Relaxed structures: Fm-3m Ar(110) on P-31m BaSb2O6(10-11)

4 cells of Ar(110) on 2 of BaSb2O6(10-11), with [001] along [1-210]; the film is strained by +2.6% and +0.7% in the plane and −1.1% along its normal. The learned potential PET-MAD placed the film on the substrate, for up to three pairs of terminations. DFT then relaxed up to 6 Å on each side of the interface, with the rest of the substrate held and the rest of the film rigid, and the same atoms of each slab alone.

The interface (Ar40Ba12O72Sb24), relaxed in r2SCAN+rVV10:
148
Lattice="5.3134 0 0 0 14.7421 0 0 0 53.76" pbc="T T F"
O 0.386 1.651 6.925
O 3.043 9.022 6.925
O 1.589 4.401 6.962
O 4.246 11.772 6.962
Sb 0.043 3.341 7.638
Sb 2.7 10.712 7.638
O 4.321 5.062 7.67
O 1.664 12.433 7.67
Ba 2.535 0.346 7.958
Ba 5.192 7.717 7.958
O 3.631 2.744 8.473
O 0.975 10.115 8.473
Sb 2.652 4.484 8.624
Sb 5.309 11.855 8.624
O 2.048 6.346 9.077
O 4.705 13.717 9.077
O 1.058 3.458 9.309
O 3.714 10.829 9.309
O 1.651 0.095 10.473
O 3.307 4.647 10.511
O 4.308 7.466 10.473
O 0.65 12.018 10.511
Sb 2.656 6.458 10.994
Sb 5.312 13.829 10.994
O 4.298 0.771 11.329
O 1.642 8.143 11.329
Ba 5.271 3.263 11.675
Ba 2.615 10.634 11.675
O 1.021 5.729 11.895
O 3.678 13.1 11.895
Sb 2.657 0.045 12.211
Sb 0 7.416 12.211
O 2.042 1.878 12.709
O 3.678 6.394 12.727
O 4.699 9.249 12.709
O 1.021 13.765 12.727
O 3.271 0.127 14.109
O 4.292 2.982 14.091
O 0.615 7.498 14.109
O 1.636 10.353 14.091
Sb 2.657 1.96 14.607
Sb 0 9.331 14.607
O 1.636 3.647 14.923
O 4.292 11.018 14.923
Ba 2.657 6.124 15.206
Ba 0 13.495 15.206
O 1.021 1.231 15.49
O 3.678 8.602 15.49
Sb 0 2.917 15.806
Sb 2.657 10.289 15.806
O 3.678 1.896 16.322
O 4.699 4.751 16.304
O 1.021 9.267 16.322
O 2.042 12.122 16.304
O 0.615 3 17.703
O 1.636 5.854 17.686
O 3.271 10.371 17.703
O 4.292 13.226 17.686
Sb 0 4.833 18.202
Sb 2.657 12.204 18.202
O 4.292 6.519 18.517
O 1.636 13.89 18.517
Ba 2.657 1.626 18.801
Ba 0 8.997 18.801
O 3.678 4.104 19.085
O 1.021 11.475 19.085
Sb 2.657 5.79 19.4
Sb 0 13.161 19.4
O 4.699 0.252 19.899
O 1.021 4.768 19.917
O 2.042 7.623 19.899
O 3.678 12.139 19.917
O 1.636 1.356 21.28
O 3.271 5.872 21.298
O 4.292 8.727 21.28
O 0.615 13.243 21.298
Sb 0 0.334 21.797
Sb 2.657 7.705 21.797
O 4.285 2.014 22.12
O 1.628 9.387 22.118
Ba 0.048 4.484 22.327
Ba 2.698 11.854 22.334
O 1.016 6.98 22.677
O 3.675 14.348 22.679
Sb 2.655 1.283 23.014
Sb 5.311 8.657 23.014
O 1.009 0.272 23.527
O 2 3.087 23.502
O 3.663 7.649 23.529
O 4.661 10.465 23.509
O 4.261 4.267 24.686
O 1.605 11.642 24.706
O 3.25 1.389 24.934
O 0.597 8.759 24.93
Sb 2.66 3.256 25.378
Sb 0.005 10.623 25.389
O 1.684 4.991 25.524
O 4.343 12.358 25.56
Ba 0.125 0.037 26.06
Ba 2.763 7.414 26.06
O 1.002 2.682 26.349
O 3.661 10.04 26.348
Sb 5.273 4.392 26.352
Sb 2.616 11.751 26.375
O 3.728 3.339 27.03
O 1.083 10.67 27.039
O 4.922 6.074 27.062
O 2.234 13.424 27.092
Ar 4.346 0.955 29.403
Ar 4.357 8.377 29.475
Ar 4.386 11.994 29.518
Ar 4.356 4.65 30.145
Ar 1.71 13.827 31.213
Ar 1.711 10.214 31.306
Ar 1.701 2.664 31.373
Ar 1.7 6.627 31.402
Ar 4.357 2.998 33.715
Ar 4.36 6.673 33.739
Ar 4.367 10.36 33.707
Ar 4.361 14.043 33.666
Ar 1.705 1.144 35.476
Ar 1.705 4.83 35.476
Ar 1.705 8.515 35.476
Ar 1.705 12.201 35.476
Ar 4.362 2.987 37.286
Ar 4.362 6.672 37.286
Ar 4.362 10.358 37.286
Ar 4.362 14.043 37.286
Ar 1.705 1.144 39.095
Ar 1.705 4.83 39.095
Ar 1.705 8.515 39.095
Ar 1.705 12.201 39.095
Ar 4.362 2.987 40.904
Ar 4.362 6.672 40.904
Ar 4.362 10.358 40.904
Ar 4.362 14.043 40.904
Ar 1.691 1.134 42.855
Ar 1.691 4.82 42.855
Ar 1.691 8.505 42.855
Ar 1.691 12.191 42.855
Ar 4.324 2.968 44.777
Ar 4.324 6.653 44.777
Ar 4.324 10.339 44.777
Ar 4.324 14.024 44.777
Ar 1.668 1.133 46.623
Ar 1.668 4.818 46.623
Ar 1.668 8.504 46.623
Ar 1.668 12.189 46.623

The strained slab of Fm-3m Ar(110) alone (Ar40), relaxed in r2SCAN+rVV10:
40
Lattice="5.3134 0 0 0 14.7421 0 0 0 30.24" pbc="T T F"
Ar 4.308 2.956 6.718
Ar 4.304 6.644 6.718
Ar 4.31 10.326 6.719
Ar 4.313 14.019 6.728
Ar 1.669 1.102 8.578
Ar 1.669 4.787 8.582
Ar 1.669 8.475 8.584
Ar 1.659 12.16 8.582
Ar 4.36 2.957 10.482
Ar 4.356 6.647 10.485
Ar 4.35 10.34 10.487
Ar 4.351 14.022 10.488
Ar 1.721 1.153 12.375
Ar 1.721 4.838 12.375
Ar 1.721 8.524 12.375
Ar 1.721 12.209 12.375
Ar 4.378 2.996 14.184
Ar 4.378 6.681 14.184
Ar 4.378 10.367 14.184
Ar 4.378 14.052 14.184
Ar 1.721 1.153 15.993
Ar 1.721 4.838 15.993
Ar 1.721 8.524 15.993
Ar 1.721 12.209 15.993
Ar 4.378 2.996 17.803
Ar 4.378 6.681 17.803
Ar 4.378 10.367 17.803
Ar 4.378 14.052 17.803
Ar 1.707 1.143 19.753
Ar 1.707 4.829 19.753
Ar 1.707 8.514 19.753
Ar 1.707 12.2 19.753
Ar 4.34 2.977 21.676
Ar 4.34 6.662 21.676
Ar 4.34 10.348 21.676
Ar 4.34 14.033 21.676
Ar 1.684 1.142 23.522
Ar 1.684 4.827 23.522
Ar 1.684 8.513 23.522
Ar 1.684 12.198 23.522
